Relaxed structures from a DFT study of a kink in the close-packed steps (A and B in turn) on the (0001) surface of Ru (P63/mmc); unreconstructed, from the vicinal (-1 3 -2 18) surface with kinks 6.7 Å apart and terraces 8.4 Å wide

They can include metastable forms, forms that only their symmetry keeps from distorting, and reference structures, such as a clean host or a free molecule. Many lattices were held, and may come from another functional.

A slab (42 Ru atoms), relaxed in PBEsol:
42
Lattice="2.6867 0 0 1.3434 16.8289 0 0 0 23.8" pbc="T T F"
Ru 0.672 6.817 6.129
Ru 2.015 15.604 6.242
Ru 2.015 8.95 6.671
Ru 2.015 0.914 6.768
Ru 3.358 11.248 7.245
Ru 0.672 3.2 7.327
Ru 2.015 13.46 7.742
Ru 2.015 5.423 7.819
Ru 3.358 15.755 8.349
Ru 0.672 7.729 8.439
Ru 0.672 1.186 8.929
Ru 2.015 9.973 9.02
Ru 2.015 3.43 9.49
Ru 3.358 12.235 9.591
Ru 0.672 5.682 10.078
Ru 2.015 14.461 10.179
Ru 2.015 7.932 10.679
Ru 3.358 16.724 10.773
Ru 3.358 10.198 11.254
Ru 0.672 2.149 11.364
Ru 2.015 4.399 11.93
Ru 2.015 12.43 11.87
Ru 3.358 14.68 12.436
Ru 0.672 6.631 12.546
Ru 0.672 0.105 13.027
Ru 2.015 8.897 13.121
Ru 2.015 2.368 13.621
Ru 3.358 11.147 13.722
Ru 0.672 4.594 14.209
Ru 2.015 13.399 14.31
Ru 2.015 6.856 14.78
Ru 3.358 15.643 14.871
Ru 3.358 9.099 15.361
Ru 0.672 1.073 15.451
Ru 2.015 11.406 15.981
Ru 2.015 3.369 16.058
Ru 3.358 13.629 16.473
Ru 0.672 5.581 16.555
Ru 2.015 15.915 17.032
Ru 2.015 7.879 17.129
Ru 2.015 1.225 17.558
Ru 3.358 10.012 17.671

A slab (106 Ru atoms), relaxed in PBEsol:
106
Lattice="7.1083 0 0 -3.0464 16.3865 0 0 0 23.9" pbc="T T F"
Ru 4.546 6.794 6.238
Ru 1.525 14.723 6.174
Ru -0.994 15.569 6.375
Ru 2.079 7.645 6.452
Ru -0.519 8.443 6.645
Ru 3.515 16.34 6.578
Ru 4.034 0.775 6.789
Ru 4.041 9.252 6.855
Ru 1.544 1.639 6.998
Ru 1.521 10.115 7.075
Ru 6.101 2.475 7.221
Ru -1.005 10.957 7.294
Ru 3.544 3.339 7.429
Ru 3.564 11.811 7.5
Ru 0.994 4.176 7.649
Ru 1.019 12.651 7.668
Ru 5.597 5.033 7.811
Ru -1.532 13.494 7.887
Ru 3.025 5.866 8.022
Ru 3.081 14.346 8.101
Ru 0.503 6.714 8.233
Ru 0.488 15.231 8.366
Ru 5.085 7.614 8.511
Ru -2.041 16.082 8.587
Ru 2.536 8.474 8.742
Ru 5.578 0.554 8.815
Ru -0.006 9.304 8.952
Ru 3.042 1.404 9.051
Ru 4.563 10.155 9.186
Ru 0.508 2.243 9.256
Ru 2.032 11.014 9.404
Ru 5.072 3.098 9.468
Ru -0.501 11.861 9.619
Ru 2.535 3.95 9.69
Ru 4.068 12.705 9.85
Ru -0.008 4.791 9.932
Ru 1.53 13.544 10.087
Ru 4.564 5.633 10.161
Ru -1.017 14.377 10.315
Ru 2.027 6.485 10.383
Ru 3.555 15.238 10.536
Ru -0.501 7.331 10.607
Ru 4.064 8.188 10.847
Ru 1.017 16.099 10.767
Ru 1.518 0.565 11.002
Ru 1.521 9.043 11.07
Ru 6.091 1.413 11.235
Ru -1.015 9.882 11.303
Ru 3.554 2.264 11.463
Ru 3.552 10.738 11.533
Ru 1.014 3.111 11.68
Ru 1.014 11.581 11.766
Ru 5.586 3.967 11.899
Ru -1.524 12.419 12.001
Ru 3.048 4.806 12.134
Ru 3.048 13.275 12.22
Ru 0.51 5.649 12.367
Ru 0.508 14.122 12.437
Ru 5.077 6.504 12.597
Ru -2.029 14.973 12.665
Ru 2.541 7.343 12.83
Ru 2.543 15.822 12.898
Ru 3.045 0.288 13.133
Ru -0.002 8.199 13.053
Ru 4.563 9.055 13.293
Ru 0.507 1.149 13.364
Ru 2.035 9.902 13.517
Ru 5.079 2.009 13.585
Ru -0.502 10.753 13.739
Ru 2.532 2.842 13.813
Ru 4.07 11.596 13.968
Ru -0.006 3.682 14.05
Ru 1.527 12.436 14.21
Ru 4.563 4.525 14.281
Ru -1.011 13.289 14.432
Ru 2.03 5.372 14.496
Ru 3.554 14.144 14.644
Ru -0.501 6.232 14.714
Ru 1.02 14.983 14.849
Ru 4.067 7.082 14.948
Ru -1.516 15.832 15.085
Ru 1.526 7.913 15.158
Ru 6.103 0.305 15.313
Ru -1.023 8.773 15.389
Ru 3.574 1.155 15.534
Ru 3.559 9.672 15.667
Ru 0.981 2.041 15.799
Ru 1.037 10.52 15.878
Ru 5.594 2.892 16.013
Ru -1.535 11.354 16.089
Ru 3.043 3.736 16.232
Ru 3.068 12.21 16.251
Ru 0.498 4.576 16.4
Ru 0.518 13.047 16.471
Ru 5.067 5.429 16.606
Ru -2.039 13.912 16.679
Ru 2.541 6.272 16.825
Ru 2.518 14.748 16.902
Ru 0.021 7.135 17.045
Ru 0.028 15.611 17.111
Ru 0.547 0.046 17.322
Ru 4.581 7.944 17.255
Ru 1.983 8.741 17.448
Ru 5.056 0.817 17.525
Ru 2.536 1.663 17.726
Ru -0.485 9.593 17.662

A slab (32 Ru atoms), relaxed in PBEsol:
32
Lattice="2.6867 0 0 1.3434 16.8289 0 0 0 20.9" pbc="T T F"
Ru 2.687 12.468 6.134
Ru 2.687 4.417 6.259
Ru 1.343 14.593 6.677
Ru 1.343 6.546 6.789
Ru 1.343 0.057 7.251
Ru 2.687 8.838 7.34
Ru 2.687 2.262 7.756
Ru 1.343 11.059 7.823
Ru 1.343 4.558 8.367
Ru 2.687 13.361 8.451
Ru 2.687 6.804 8.965
Ru 1.343 15.601 9.027
Ru 1.343 9.044 9.507
Ru 1.343 1.018 9.617
Ru 2.687 11.309 10.089
Ru 2.687 3.257 10.196
Ru 1.343 13.572 10.704
Ru 1.343 5.519 10.811
Ru 2.687 15.81 11.283
Ru 2.687 7.785 11.393
Ru 2.687 1.227 11.873
Ru 1.343 10.025 11.935
Ru 1.343 3.468 12.449
Ru 2.687 12.271 12.533
Ru 2.687 5.77 13.077
Ru 1.343 14.567 13.144
Ru 1.343 7.991 13.56
Ru 2.687 16.772 13.649
Ru 2.687 10.283 14.111
Ru 2.687 2.236 14.223
Ru 1.343 12.412 14.641
Ru 1.343 4.361 14.766

A slab (80 Ru atoms), relaxed in PBEsol:
80
Lattice="7.1083 0 0 -3.0464 16.3865 0 0 0 20.9" pbc="T T F"
Ru 2.295 3.879 6.151
Ru 2.248 12.34 6.213
Ru -0.233 4.725 6.345
Ru -0.207 13.178 6.432
Ru 4.27 5.468 6.55
Ru 4.308 13.974 6.621
Ru 1.749 6.302 6.758
Ru 1.76 14.77 6.831
Ru -0.737 7.159 6.979
Ru -0.763 15.645 7.052
Ru 3.82 8.001 7.189
Ru 6.863 0.09 7.268
Ru 1.265 8.862 7.4
Ru 4.325 0.947 7.471
Ru 1.771 1.79 7.635
Ru -1.288 9.71 7.623
Ru 3.31 10.555 7.798
Ru 6.337 2.635 7.868
Ru 0.739 11.388 7.985
Ru 3.845 3.478 8.066
Ru -1.784 12.242 8.238
Ru 1.253 4.369 8.345
Ru 2.801 13.128 8.494
Ru 5.834 5.207 8.57
Ru 0.253 13.988 8.72
Ru 3.294 6.071 8.799
Ru -2.285 14.822 8.929
Ru 0.756 6.918 9.039
Ru 5.327 7.754 9.235
Ru 2.282 15.669 9.172
Ru 2.801 0.142 9.382
Ru 2.79 8.596 9.441
Ru 0.255 0.983 9.61
Ru 0.255 9.457 9.674
Ru 4.826 1.825 9.829
Ru 4.83 10.301 9.904
Ru 2.283 2.676 10.06
Ru 2.279 11.149 10.144
Ru -0.269 3.517 10.301
Ru -0.247 12.005 10.377
Ru 4.309 4.382 10.523
Ru 4.331 12.869 10.599
Ru 1.783 5.238 10.756
Ru 1.779 13.711 10.84
Ru -0.768 6.086 10.996
Ru -0.764 14.561 11.071
Ru 3.807 6.929 11.226
Ru 3.806 15.403 11.29
Ru 1.272 7.791 11.459
Ru 1.261 16.244 11.518
Ru 1.78 0.718 11.728
Ru -1.265 8.632 11.665
Ru 3.306 9.468 11.861
Ru 6.347 1.564 11.971
Ru 0.768 10.315 12.101
Ru 3.809 2.399 12.18
Ru -1.772 11.18 12.33
Ru 1.26 3.259 12.406
Ru 2.809 12.018 12.555
Ru 5.846 4.144 12.662
Ru 0.217 12.909 12.834
Ru 3.323 4.999 12.915
Ru -2.275 13.752 13.032
Ru 0.752 5.831 13.102
Ru 5.35 6.676 13.277
Ru 2.291 14.597 13.265
Ru -0.263 15.439 13.429
Ru 2.797 7.524 13.5
Ru -2.801 16.296 13.632
Ru 0.242 8.386 13.711
Ru 4.825 0.742 13.848
Ru 4.799 9.227 13.921
Ru 2.302 1.617 14.069
Ru 2.313 10.085 14.142
Ru -0.246 2.413 14.279
Ru -0.208 10.918 14.35
Ru 4.269 3.209 14.468
Ru 4.295 11.662 14.555
Ru 1.814 4.046 14.687
Ru 1.767 12.507 14.749
